Relaxed structures: F-43m ZnTe(110) on Fm-3m Cs2SnCl6(110)

3 cells of ZnTe(110) on 1 of Cs2SnCl6(110), with [1-1-2] along [1-10]; the film is strained by −2.4% and −2.4% in the plane and +1.9% along its normal. The learned potential PET-MAD placed the film on the substrate, for up to three pairs of terminations. DFT then relaxed up to 6 Å on each side of the interface, with the rest of the substrate held and the rest of the film rigid, and the same atoms of each slab alone.

The interface (30 Cl, 10 Cs, 5 Sn, 27 Te and 27 Zn atoms), relaxed in r2SCAN+rVV10:
99
Lattice="7.2744 0 0 0 10.2876 0 0 0 51.84" pbc="T T F"
Cl 5.512 0.003 6.584
Cl 1.758 10.284 6.585
Sn 7.272 10.285 8.246
Cl 0.001 2.454 8.311
Cs 3.639 2.467 8.348
Cs 3.639 7.818 8.338
Cl 7.268 7.829 8.305
Cl 1.714 10.283 10.036
Cl 5.558 10.285 10.035
Cl 1.918 5.147 10.193
Cl 5.355 5.141 10.191
Cs 0.002 2.559 11.936
Cl 3.631 2.695 11.946
Cl 3.639 7.597 11.947
Cs 0.002 7.729 11.935
Sn 3.638 5.145 11.951
Cl 1.904 5.144 13.682
Cl 5.371 5.144 13.682
Cl 1.734 0 13.852
Cl 5.541 0 13.852
Sn 0 0 15.586
Cl 0 2.452 15.586
Cs 3.637 2.572 15.586
Cs 3.637 7.716 15.586
Cl 0 7.836 15.586
Cl 1.734 0 17.319
Cl 5.541 0 17.319
Cl 1.904 5.144 17.489
Cl 5.371 5.144 17.489
Cs 7.272 2.569 19.223
Cl 3.637 2.695 19.228
Sn 3.637 5.141 19.225
Cl 3.636 7.59 19.22
Cs 7.271 7.72 19.216
Cl 1.705 0.007 21.047
Cl 1.914 5.143 20.975
Cl 5.363 5.145 20.973
Cl 5.526 0.002 21.103
Cl 7.266 2.453 22.818
Cl 0.006 7.819 22.792
Cs 3.639 7.81 22.798
Sn 0.005 10.278 22.85
Cs 3.654 2.489 22.862
Cl 1.798 0.011 24.468
Cl 5.569 10.262 24.574
Te 5.995 4.398 27.244
Te 1.119 7.837 27.247
Te 3.539 1.035 27.361
Zn 5.812 1.967 28.025
Zn 0.929 5.42 28.04
Zn 3.331 8.864 28.024
Zn 4.969 5.125 29.553
Zn 0.121 8.546 29.569
Zn 2.534 1.716 29.654
Te 4.907 7.741 29.715
Te 0.066 0.871 29.755
Te 2.482 4.324 29.755
Te 6.086 4.333 31.843
Te 3.676 0.888 31.883
Zn 6.138 1.728 31.919
Zn 1.28 5.164 31.927
Te 1.239 7.764 31.854
Zn 3.718 8.569 31.907
Te 0.049 0.886 34.08
Zn 2.511 1.717 34.08
Te 2.474 4.315 34.08
Zn 4.936 5.146 34.08
Te 4.899 7.744 34.08
Zn 0.087 8.575 34.08
Te 3.687 0.886 36.273
Zn 6.149 1.717 36.273
Te 6.112 4.315 36.273
Zn 1.299 5.146 36.273
Te 1.262 7.744 36.273
Zn 3.724 8.575 36.273
Te 0.049 0.886 38.465
Zn 2.511 1.717 38.465
Te 2.474 4.315 38.465
Zn 4.936 5.146 38.465
Te 4.899 7.744 38.465
Zn 0.087 8.575 38.465
Zn 6.133 1.728 40.621
Zn 1.284 5.158 40.621
Zn 3.708 8.587 40.621
Te 3.665 0.902 40.683
Te 6.09 4.331 40.683
Te 1.24 7.76 40.683
Te 0.053 0.889 42.799
Te 2.477 4.318 42.799
Te 4.902 7.747 42.799
Zn 2.532 1.707 42.945
Zn 4.957 5.136 42.945
Zn 0.108 8.565 42.945
Zn 5.752 2.006 44.494
Zn 0.903 5.435 44.494
Zn 3.328 8.864 44.494
Te 3.535 1.002 45.264
Te 5.96 4.431 45.264
Te 1.11 7.861 45.264

The strained slab of F-43m ZnTe(110) alone (27 Te and 27 Zn atoms), relaxed in r2SCAN+rVV10:
54
Lattice="7.2744 0 0 0 10.2876 0 0 0 32" pbc="T T F"
Te 3.548 0.983 7.01
Te 5.969 4.417 7.012
Te 1.121 7.846 7.013
Zn 5.764 1.989 7.779
Zn 0.911 5.418 7.781
Zn 3.338 8.847 7.781
Zn 2.541 1.691 9.326
Zn 4.965 5.122 9.329
Zn 0.117 8.549 9.329
Te 0.062 0.873 9.474
Te 2.485 4.302 9.475
Te 4.91 7.733 9.475
Te 3.672 0.887 11.592
Te 6.097 4.317 11.593
Te 1.248 7.746 11.593
Zn 6.141 1.715 11.651
Zn 1.292 5.143 11.65
Zn 3.716 8.572 11.651
Te 0.055 0.873 13.807
Zn 2.517 1.704 13.807
Te 2.479 4.302 13.807
Zn 4.941 5.133 13.807
Te 4.904 7.731 13.807
Zn 0.092 8.563 13.807
Te 3.692 0.873 15.999
Zn 6.154 1.704 16
Te 6.117 4.302 15.999
Zn 1.304 5.133 16
Te 1.267 7.731 15.999
Zn 3.729 8.563 16
Te 0.055 0.873 18.192
Zn 2.517 1.704 18.192
Te 2.479 4.302 18.192
Zn 4.941 5.133 18.192
Te 4.904 7.731 18.192
Zn 0.092 8.563 18.192
Zn 6.138 1.716 20.348
Zn 1.289 5.145 20.348
Zn 3.714 8.574 20.348
Te 3.67 0.889 20.41
Te 6.095 4.318 20.41
Te 1.245 7.747 20.41
Te 0.058 0.876 22.526
Te 2.483 4.305 22.526
Te 4.907 7.734 22.526
Zn 2.538 1.694 22.672
Zn 4.962 5.123 22.672
Zn 0.113 8.552 22.672
Zn 5.758 1.993 24.221
Zn 0.908 5.422 24.221
Zn 3.333 8.851 24.221
Te 3.54 0.99 24.99
Te 5.965 4.419 24.99
Te 1.115 7.848 24.99
